Relaxed crystal structures

Cu8Mo3O16(SO4) (Pm), relaxed in HSE06:
{"group": "Pm", "cell": {"a": 9.541, "b": 6.525, "c": 8.159, "beta": 122.4}, "sites": [["Cu", "2c", 0.25, 0.2511, 0], ["Cu", "2c", 0.734, 0.2418, -0.0222], ["Cu", "1a", 0.0587, 0, 0.2015], ["Cu", "1a", 0.9443, 0, 0.8034], ["Cu", "1b", 0.5602, 0.5, 0.1833], ["Cu", "1b", 0.4227, 0.5, 0.7838], ["S", "1a", 0.3952, 0, 0.6812], ["Mo", "1a", 0.5957, 0, 0.3079], ["Mo", "1b", 0.9025, 0.5, 0.6755], ["Mo", "1b", 0.0822, 0.5, 0.2977], ["O", "1a", 0.159, 0, 0.0382], ["O", "1a", 0.8424, 0, 0.9603], ["O", "1b", 0.6418, 0.5, 0.0018], ["O", "1b", 0.3409, 0.5, 0.9602], ["O", "1a", 0.278, 0, 0.4696], ["O", "1a", 0.7449, 0, 0.556], ["O", "1b", 0.7693, 0.5, 0.4224], ["O", "1b", 0.2203, 0.5, 0.5479], ["O", "1a", 0.3132, 0, 0.7881], ["O", "1a", 0.6888, 0, 0.1772], ["O", "1b", 0.7915, 0.5, 0.7855], ["O", "1b", 0.1838, 0.5, 0.1761], ["O", "2c", 0.0304, 0.2784, 0.7543], ["O", "2c", 0.9572, 0.2763, 0.2279], ["O", "2c", 0.5046, 0.1854, 0.734], ["O", "2c", 0.4712, 0.2245, 0.2418]]}

LiCu7Mo3O16(ClO4) (Pm), relaxed in HSE06:
{"group": "Pm", "cell": {"a": 9.576, "b": 6.456, "c": 8.209, "beta": 121.74}, "sites": [["Cu", "2c", 0.25, 0.2521, 0], ["Cu", "2c", 0.7479, 0.2438, -0.0206], ["Li", "1a", 0.046, 0, 0.1749], ["Cu", "1a", 0.945, 0, 0.8013], ["Cu", "1b", 0.5651, 0.5, 0.1807], ["Cu", "1b", 0.4221, 0.5, 0.7843], ["Cl", "1a", 0.403, 0, 0.6624], ["Mo", "1a", 0.6014, 0, 0.2998], ["Mo", "1b", 0.9071, 0.5, 0.6672], ["Mo", "1b", 0.0927, 0.5, 0.293], ["O", "1a", 0.1598, 0, 0.0277], ["O", "1a", 0.8296, 0, 0.9354], ["O", "1b", 0.6432, 0.5, -0.0068], ["O", "1b", 0.3473, 0.5, 0.9602], ["O", "1a", 0.2906, 0, 0.4617], ["O", "1a", 0.754, 0, 0.5422], ["O", "1b", 0.7732, 0.5, 0.4167], ["O", "1b", 0.2299, 0.5, 0.5429], ["O", "1a", 0.3221, 0, 0.7662], ["O", "1a", 0.6833, 0, 0.1563], ["O", "1b", 0.7983, 0.5, 0.7805], ["O", "1b", 0.1946, 0.5, 0.1707], ["O", "2c", 0.0369, 0.2796, 0.7468], ["O", "2c", 0.9682, 0.2775, 0.2208], ["O", "2c", 0.5074, 0.1828, 0.7134], ["O", "2c", 0.4755, 0.2238, 0.2384]]}

LiCu7Mo3O16(ClO4) (Pm), relaxed in r2SCANh:
{"group": "Pm", "cell": {"a": 9.486, "b": 6.364, "c": 8.043, "beta": 120.91}, "sites": [["Cu", "2c", 0.25, 0.2523, 0], ["Cu", "2c", 0.7462, 0.2438, -0.0233], ["Li", "1a", 0.0437, 0, 0.179], ["Cu", "1a", 0.9475, 0, 0.7983], ["Cu", "1b", 0.5638, 0.5, 0.1809], ["Cu", "1b", 0.4239, 0.5, 0.7799], ["Cl", "1a", 0.4029, 0, 0.6571], ["Mo", "1a", 0.598, 0, 0.2977], ["Mo", "1b", 0.91, 0.5, 0.6673], ["Mo", "1b", 0.0873, 0.5, 0.2909], ["O", "1a", 0.1588, 0, 0.0299], ["O", "1a", 0.8299, 0, 0.9317], ["O", "1b", 0.6419, 0.5, -0.0073], ["O", "1b", 0.3475, 0.5, 0.9584], ["O", "1a", 0.2873, 0, 0.4547], ["O", "1a", 0.7573, 0, 0.5399], ["O", "1b", 0.772, 0.5, 0.4146], ["O", "1b", 0.2301, 0.5, 0.5421], ["O", "1a", 0.3249, 0, 0.7687], ["O", "1a", 0.6716, 0, 0.1394], ["O", "1b", 0.8044, 0.5, 0.7909], ["O", "1b", 0.1836, 0.5, 0.156], ["O", "2c", 0.0407, 0.2761, 0.7419], ["O", "2c", 0.9627, 0.2736, 0.2251], ["O", "2c", 0.5078, 0.1857, 0.7047], ["O", "2c", 0.472, 0.2273, 0.2437]]}

LiCu7Mo3O16(ClO4) (P1), relaxed in HSE06:
{"group": "P1", "cell": {"a": 6.457, "b": 8.089, "c": 8.771, "alpha": 69.17, "beta": 89.25, "gamma": 86.15}, "sites": [["Li", "1a", 0, 0, 0], ["Cu", "1a", 0.0079, 0.7492, 0.868], ["Cu", "1a", 0.2587, 0.1223, 0.6798], ["Cu", "1a", 0.2605, 0.6117, 0.1782], ["Cu", "1a", 0.5044, 0.2301, 0.3696], ["Cu", "1a", 0.5294, 0.5111, 0.4843], ["Cu", "1a", 0.7604, 0.1156, 0.6766], ["Cu", "1a", 0.7802, 0.6082, 0.1786], ["Mo", "1a", 0.0267, 0.1538, 0.3322], ["Mo", "1a", 0.028, 0.5851, 0.5279], ["Mo", "1a", 0.5099, 0.6596, 0.8314], ["Cl", "1a", 0.5203, 0.1008, 0.033], ["O", "1a", 0.0083, 0.0744, 0.1778], ["O", "1a", 0.0093, 0.7459, 0.0856], ["O", "1a", 0.0165, 0.6936, 0.6681], ["O", "1a", 0.0172, 0.005, 0.774], ["O", "1a", 0.0246, 0.3842, 0.2541], ["O", "1a", 0.0658, 0.357, 0.6269], ["O", "1a", 0.2361, 0.6547, 0.3925], ["O", "1a", 0.2682, 0.0758, 0.4368], ["O", "1a", 0.3014, 0.582, 0.9629], ["O", "1a", 0.3338, 0.1568, 0.9375], ["O", "1a", 0.4742, 0.8896, 0.7529], ["O", "1a", 0.5034, 0.2471, 0.5836], ["O", "1a", 0.5219, 0.5661, 0.6794], ["O", "1a", 0.5218, 0.9189, 0.134], ["O", "1a", 0.5286, 0.4893, 0.2726], ["O", "1a", 0.5404, 0.2107, 0.1302], ["O", "1a", 0.6969, 0.1291, 0.9237], ["O", "1a", 0.7404, 0.603, 0.9509], ["O", "1a", 0.798, 0.6337, 0.4068], ["O", "1a", 0.8059, 0.0933, 0.4618]]}

Cu7Mo3O15(ClO4)(OH) (P1), relaxed in HSE06:
{"group": "P1", "cell": {"a": 6.483, "b": 8.176, "c": 8.702, "alpha": 69.88, "beta": 89.83, "gamma": 88.4}, "sites": [["Cu", "1a", 0, 0, 0], ["Cu", "1a", 0.0117, 0.4656, 0.4889], ["Cu", "1a", 0.2353, 0.8486, 0.3188], ["Cu", "1a", 0.2614, 0.6035, 0.1594], ["Cu", "1a", 0.4712, 0.9999, 0.0011], ["Cu", "1a", 0.5258, 0.4825, 0.4879], ["Cu", "1a", 0.7175, 0.1214, 0.6824], ["Mo", "1a", 0.24, 0.0038, 0.656], ["Mo", "1a", 0.2434, 0.4461, 0.8274], ["Mo", "1a", 0.7292, 0.943, 0.3474], ["H", "1a", 0.731, 0.2399, 0.915], ["Cl", "1a", 0.7612, 0.5247, 0.1266], ["O", "1a", 0.0226, 0.9657, 0.7846], ["O", "1a", 0.038, 0.5169, 0.6904], ["O", "1a", 0.221, 0.2217, 0.934], ["O", "1a", 0.2289, 0.2188, 0.5339], ["O", "1a", 0.2394, 0.8564, 0.0957], ["O", "1a", 0.2438, 0.8763, 0.5291], ["O", "1a", 0.2565, 0.5705, 0.9583], ["O", "1a", 0.2619, 0.5904, 0.3822], ["O", "1a", 0.4668, 0.4702, 0.7111], ["O", "1a", 0.4668, 0.971, 0.7836], ["O", "1a", 0.5081, 0.0177, 0.2191], ["O", "1a", 0.5812, 0.4639, 0.2291], ["O", "1a", 0.7232, 0.0253, 0.5065], ["O", "1a", 0.7241, 0.7196, 0.4212], ["O", "1a", 0.7325, 0.1227, 0.9122], ["O", "1a", 0.751, 0.7104, 0.0588], ["O", "1a", 0.7676, 0.3472, 0.5451], ["O", "1a", 0.7679, 0.4484, 0.0033], ["O", "1a", 0.9447, 0.4691, 0.2296], ["O", "1a", 0.9578, 0.0026, 0.2277]]}

LiCu7Mo3O16(ClO4) (P1), relaxed in HSE06:
{"group": "P1", "cell": {"a": 5.787, "b": 10.796, "c": 8.207, "alpha": 76.76, "beta": 115.79, "gamma": 82.22}, "sites": [["Cu", "1a", 0.5, 0, 0], ["Cu", "1a", 0.2481, 0.7452, 0.0114], ["Cu", "1a", 0.0089, 0.4993, 0.0032], ["Cu", "1a", 0.7529, 0.245, -0.0022], ["Li", "1a", 0.0716, 0.9741, 0.1839], ["Cu", "1a", 0.5942, 0.4668, 0.194], ["Cu", "1a", 0.9101, 0.0395, 0.809], ["Cu", "1a", 0.4034, 0.5234, 0.801], ["Cl", "1a", 0.6257, 0.787, 0.685], ["Mo", "1a", 0.1146, 0.2997, 0.6793], ["Mo", "1a", 0.4003, 0.198, 0.3095], ["Mo", "1a", 0.9, 0.7004, 0.3101], ["O", "1a", 0.229, 0.9193, 0.0223], ["O", "1a", 0.7344, 0.424, 0.0238], ["O", "1a", 0.7471, 0.0801, 0.9535], ["O", "1a", 0.2745, 0.5762, 0.9685], ["O", "1a", 0.4678, 0.8404, 0.4836], ["O", "1a", 0.8985, 0.3684, 0.4332], ["O", "1a", 0.6168, 0.1256, 0.555], ["O", "1a", 0.1182, 0.6261, 0.5558], ["O", "1a", 0.491, 0.8293, 0.7802], ["O", "1a", 0.9771, 0.3563, 0.8056], ["O", "1a", 0.5428, 0.1551, 0.1776], ["O", "1a", 0.0322, 0.6524, 0.1741], ["O", "1a", 0.8732, 0.8257, 0.7431], ["O", "1a", 0.4181, 0.3466, 0.7429], ["O", "1a", 0.6928, 0.6428, 0.7393], ["O", "1a", 0.1817, 0.1251, 0.7501], ["O", "1a", 0.1035, 0.148, 0.238], ["O", "1a", 0.5973, 0.654, 0.2463], ["O", "1a", 0.322, 0.3737, 0.2466], ["O", "1a", 0.8269, 0.8731, 0.2425]]}

Cu7HfMo3O16(CO4) (P1), relaxed in HSE06:
{"group": "P1", "cell": {"a": 6.838, "b": 8.258, "c": 8.392, "alpha": 112.82, "beta": 92.43, "gamma": 90.59}, "sites": [["Cu", "1a", 0, 0, 0], ["Cu", "1a", 0.039, 0.545, 0.4624], ["Cu", "1a", 0.159, 0.6819, 0.8233], ["Cu", "1a", 0.2873, 0.8609, 0.6166], ["Cu", "1a", 0.5022, 0.9631, 0.0122], ["Cu", "1a", 0.5455, 0.5717, 0.6535], ["Cu", "1a", 0.7846, 0.2346, 0.3506], ["Hf", "1a", 0.7672, 0.333, 0.0474], ["Mo", "1a", 0.2519, 0.405, 0.0255], ["Mo", "1a", 0.3078, 0.1838, 0.4417], ["Mo", "1a", 0.7819, 0.9477, 0.572], ["C", "1a", 0.7862, 0.6481, 0.893], ["O", "1a", 0.0599, 0.2539, 0.0282], ["O", "1a", 0.0914, 0.298, 0.4324], ["O", "1a", 0.2247, 0.4586, 0.8457], ["O", "1a", 0.2415, 0.5863, 0.2095], ["O", "1a", 0.2466, 0.9222, 0.8909], ["O", "1a", 0.2779, 0.6278, 0.6072], ["O", "1a", 0.2861, 0.0805, 0.5884], ["O", "1a", 0.3398, 0.0289, 0.2383], ["O", "1a", 0.4722, 0.2923, 0.0261], ["O", "1a", 0.5183, 0.3251, 0.4883], ["O", "1a", 0.5679, 0.8244, 0.55], ["O", "1a", 0.606, 0.7298, 0.8966], ["O", "1a", 0.7488, 0.0939, 0.0944], ["O", "1a", 0.7735, 0.5316, 0.9767], ["O", "1a", 0.7773, 0.039, 0.4167], ["O", "1a", 0.7878, 0.1197, 0.7766], ["O", "1a", 0.8129, 0.5574, 0.7195], ["O", "1a", 0.8174, 0.4421, 0.303], ["O", "1a", 0.9434, 0.762, 0.973], ["O", "1a", 0.9857, 0.8064, 0.5437]]}

Cu7HfGeMo3O20 (P1), relaxed in HSE06:
{"group": "P1", "cell": {"a": 6.748, "b": 8.314, "c": 8.764, "alpha": 67.83, "beta": 89.65, "gamma": 89.54}, "sites": [["Cu", "1a", 0, 0, 0], ["Cu", "1a", 0.0018, 0.7325, 0.8504], ["Cu", "1a", 0.2463, 0.1407, 0.7302], ["Cu", "1a", 0.2579, 0.6845, 0.132], ["Cu", "1a", 0.5339, 0.468, 0.4921], ["Cu", "1a", 0.7483, 0.5813, 0.1707], ["Cu", "1a", 0.7578, 0.1126, 0.7124], ["Hf", "1a", 0.4957, 0.1585, 0.4018], ["Ge", "1a", 0.5242, 0.9863, 0.0699], ["Mo", "1a", 0.038, 0.5797, 0.5243], ["Mo", "1a", 0.4747, 0.6973, 0.7509], ["Mo", "1a", 0.971, 0.1646, 0.3059], ["O", "1a", 0.01, 0.0092, 0.7777], ["O", "1a", 0.0603, 0.7119, 0.641], ["O", "1a", 0.0694, 0.3623, 0.6483], ["O", "1a", 0.1964, 0.1967, 0.3919], ["O", "1a", 0.2184, 0.6304, 0.3661], ["O", "1a", 0.2961, 0.0376, 0.967], ["O", "1a", 0.2985, 0.6638, 0.9128], ["O", "1a", 0.4489, 0.9044, 0.5941], ["O", "1a", 0.4581, 0.5375, 0.6676], ["O", "1a", 0.499, 0.2149, 0.6232], ["O", "1a", 0.5316, 0.0708, 0.2255], ["O", "1a", 0.5325, 0.7579, 0.1418], ["O", "1a", 0.5595, 0.4107, 0.3029], ["O", "1a", 0.708, 0.6853, 0.8341], ["O", "1a", 0.7243, 0.079, 0.9399], ["O", "1a", 0.7969, 0.1048, 0.4751], ["O", "1a", 0.7989, 0.6004, 0.4425], ["O", "1a", 0.9012, 0.3604, 0.1604], ["O", "1a", 0.9797, 0.7119, 0.0721], ["O", "1a", 0.9978, 0.0102, 0.2194]]}

Cu7MgMo3O16(SO4) (Pm), relaxed in HSE06:
{"group": "Pm", "cell": {"a": 9.569, "b": 6.452, "c": 8.178, "beta": 122.11}, "sites": [["Cu", "2c", 0.25, 0.2529, 0], ["Cu", "2c", 0.749, 0.2414, 0.0074], ["Cu", "1a", 0.0714, 0, 0.2148], ["Cu", "1a", 0.943, 0, 0.8115], ["Cu", "1b", 0.5609, 0.5, 0.187], ["Mg", "1b", 0.4401, 0.5, 0.7929], ["S", "1a", 0.398, 0, 0.6987], ["Mo", "1a", 0.5936, 0, 0.3203], ["Mo", "1b", 0.8993, 0.5, 0.6831], ["Mo", "1b", 0.0917, 0.5, 0.2974], ["O", "1a", 0.1597, 0, 0.042], ["O", "1a", 0.8517, 0, 0.9798], ["O", "1b", 0.6614, 0.5, 0.0296], ["O", "1b", 0.3445, 0.5, 0.9579], ["O", "1a", 0.2976, 0, 0.4867], ["O", "1a", 0.7373, 0, 0.5691], ["O", "1b", 0.7625, 0.5, 0.4331], ["O", "1b", 0.2567, 0.5, 0.5323], ["O", "1a", 0.3002, 0, 0.7863], ["O", "1a", 0.6921, 0, 0.1953], ["O", "1b", 0.7914, 0.5, 0.7971], ["O", "1b", 0.1611, 0.5, 0.1409], ["O", "2c", 0.0274, 0.2768, 0.7545], ["O", "2c", 0.9729, 0.2722, 0.2546], ["O", "2c", 0.5081, 0.1878, 0.7657], ["O", "2c", 0.4679, 0.2255, 0.2476]]}

Cu8Mo3SO19F (Pm), relaxed in HSE06:
{"group": "Pm", "cell": {"a": 9.575, "b": 6.55, "c": 8.351, "beta": 122.78}, "sites": [["Cu", "2c", 0.25, 0.2603, 0], ["Cu", "2c", 0.7339, 0.2483, -0.049], ["Cu", "1a", 0.0438, 0, 0.1571], ["Cu", "1a", 0.9482, 0, 0.775], ["Cu", "1b", 0.5674, 0.5, 0.1589], ["Cu", "1b", 0.4036, 0.5, 0.7631], ["S", "1a", 0.4057, 0, 0.6182], ["Mo", "1a", 0.6008, 0, 0.2801], ["Mo", "1b", 0.904, 0.5, 0.6522], ["Mo", "1b", 0.0749, 0.5, 0.2703], ["O", "1a", 0.1559, 0, 0.0149], ["O", "1a", 0.8315, 0, 0.9212], ["O", "1b", 0.641, 0.5, -0.0244], ["O", "1b", 0.3402, 0.5, 0.959], ["O", "1a", 0.2753, 0, 0.42], ["O", "1a", 0.7625, 0, 0.52], ["O", "1b", 0.7779, 0.5, 0.4017], ["O", "1b", 0.214, 0.5, 0.5129], ["F", "1a", 0.3091, 0, 0.7214], ["O", "1a", 0.6688, 0, 0.1262], ["O", "1b", 0.7863, 0.5, 0.7503], ["O", "1b", 0.1798, 0.5, 0.1545], ["O", "2c", 0.0343, 0.2807, 0.7406], ["O", "2c", 0.9532, 0.2714, 0.2003], ["O", "2c", 0.5026, 0.1848, 0.684], ["O", "2c", 0.4769, 0.2207, 0.2296]]}
